Relaxed crystal structures

Ba2Cd6In (P-3m1), relaxed in r2SCAN+rVV10:
{"group": "P-3m1", "cell": {"a": 6.531, "c": 6.727}, "sites": [["Ba", "2d", "1/3", "2/3", 0.1491], ["Cd", "6i", 0.1781, 0.8219, 0.6569], ["In", "1a", 0, 0, 0]]}

BaCd2 (Imma), relaxed in r2SCAN+rVV10:
{"group": "Imma", "cell": {"a": 5.257, "b": 8.411, "c": 8.402}, "sites": [["Ba", "4e", 0, 0.25, 0.5552], ["Cd", "8h", 0, 0.0687, 0.1628]]}

Ca3Ni8In4 (P63mc), relaxed in r2SCAN+rVV10:
{"group": "P6_3mc", "cell": {"a": 8.88, "c": 7.429}, "sites": [["Ca", "6c", 0.4705, 0.5295, 0], ["Ni", "2a", 0, 0, 0.2325], ["Ni", "2b", "1/3", "2/3", 0.3074], ["Ni", "6c", 0.0974, 0.9026, 0.9845], ["Ni", "6c", 0.1593, 0.8407, 0.6721], ["In", "2b", "1/3", "2/3", 0.6596], ["In", "6c", 0.1693, 0.8307, 0.3037]]}

Ca3Ni8In4 (P63mc), relaxed in PBEsol:
{"group": "P6_3mc", "cell": {"a": 8.856, "c": 7.423}, "sites": [["Ca", "6c", 0.4703, 0.5297, 0], ["Ni", "2a", 0, 0, 0.2327], ["Ni", "2b", "1/3", "2/3", 0.3054], ["Ni", "6c", 0.0978, 0.9022, 0.9848], ["Ni", "6c", 0.1596, 0.8404, 0.6716], ["In", "2b", "1/3", "2/3", 0.6585], ["In", "6c", 0.1693, 0.8307, 0.3043]]}

Y3MgIn2 (Cmmm), relaxed in r2SCAN+rVV10:
{"group": "Cmmm", "cell": {"a": 5.253, "b": 15.862, "c": 3.794}, "sites": [["Y", "2a", 0, 0, 0], ["Y", "4i", 0, 0.3297, 0], ["Mg", "2c", 0.5, 0, 0.5], ["In", "4j", 0, 0.1592, 0.5]]}

Y3MgIn2 (P-3m1), relaxed in r2SCAN+rVV10:
{"group": "P-3m1", "cell": {"a": 5.281, "c": 6.525}, "sites": [["Mg", "1a", 0, 0, 0], ["In", "2d", "1/3", "2/3", 0.3017], ["Y", "1b", 0, 0, 0.5], ["Y", "2d", "1/3", "2/3", 0.8106]]}

Sr2Cu2In (Immm), relaxed in r2SCAN+rVV10:
{"group": "Immm", "cell": {"a": 4.431, "b": 5.952, "c": 9.497}, "sites": [["Sr", "4i", 0, 0, 0.2984], ["Cu", "4g", 0, 0.2855, 0], ["In", "2b", 0, 0.5, 0.5]]}

Sr2Cu2In (R-3m), relaxed in r2SCAN+rVV10:
{"group": "R-3m", "cell": {"a": 4.456, "c": 26.378}, "sites": [["Sr", "6c", 0, 0, 0.2362], ["Cu", "6c", 0, 0, 0.3497], ["In", "3a", 0, 0, 0]]}

Sr2MgCu2 (Immm), relaxed in r2SCAN+rVV10:
{"group": "Immm", "cell": {"a": 4.406, "b": 6.235, "c": 9.502}, "sites": [["Sr", "4i", 0, 0, 0.2964], ["Cu", "4g", 0, 0.2972, 0], ["Mg", "2b", 0, 0.5, 0.5]]}
